Crystal record: Cu2HgSc2S5 (Cm)

This crystal was derived from Cu2HgIn2S5 (Cm; itself a constructed crystal) by replacing In by Sc.

How was it computed?
VASP relaxed the cell in r2SCAN, with PBE PAW potentials (S, Sc_sv, Cu, Hg), a 500 eV cutoff, Gaussian smearing of 0.02 eV. That geometry also served for the hybrid HSE06 (VASP).

Computing times, on virtual CPUs of a shared Intel Xeon server
Method | k-points | One run
r2SCAN (VASP) | 7×5×7 | not given
r2SCAN (GPAW) | 7×5×7 | 24 min on 8 CPUs
TASK (GPAW) | 7×5×7 | 14 min on 6 CPUs
HSE06 (VASP) | 4×3×4 | not given
One run is the wall time to compute the 10-atom cell from scratch, at fixed geometry with those k-points, plus any analysis of its bands, orbitals and charges, which differs between methods.

Spin-orbit coupling is left out of the properties listed below, though the crystal holds Hg. The formation energy's elemental references include the S8 molecule.

Where are the atoms?
The crystal is monoclinic (Cm). Its primitive cell in JSON:
{"lattice_angstrom": [[0.0, 4.0092, 0.0], [-1.4507, 0.0, 5.268], [10.3223, -2.0046, 0.1033]], "species": ["S", "S", "S", "S", "S", "Cu", "Cu", "Sc", "Sc", "Hg"], "fractional": [[0.9049, 0.6535, 0.8098], [0.7132, 0.4639, 0.4265], [0.5001, 0.2029, 0.0002], [0.3063, 0.0189, 0.6127], [0.1005, 0.8836, 0.2009], [0.9979, 0.9964, 0.9957], [0.8091, 0.8028, 0.6181], [0.405, 0.3903, 0.8101], [0.2086, 0.1959, 0.4171], [0.5954, 0.5871, 0.1908]]}

What does the calculation predict?
Band gap (eV): r2SCAN gives 1.22, HSE06 gives 2.10
Formation energy (eV/atom): r2SCAN gives −1.108
Volume per atom (Å³): r2SCAN gives 21.86
Harmonic-mean electron mass (m_e): r2SCAN gives 0.542

In r2SCAN the gap is nearly direct; the valence edge is mainly Cu d and S p.

What is known of its stability?
At 0 K, the machine-learned potential MACE-MPA-0 finds no imaginary vibration in a supercell of 80 atoms.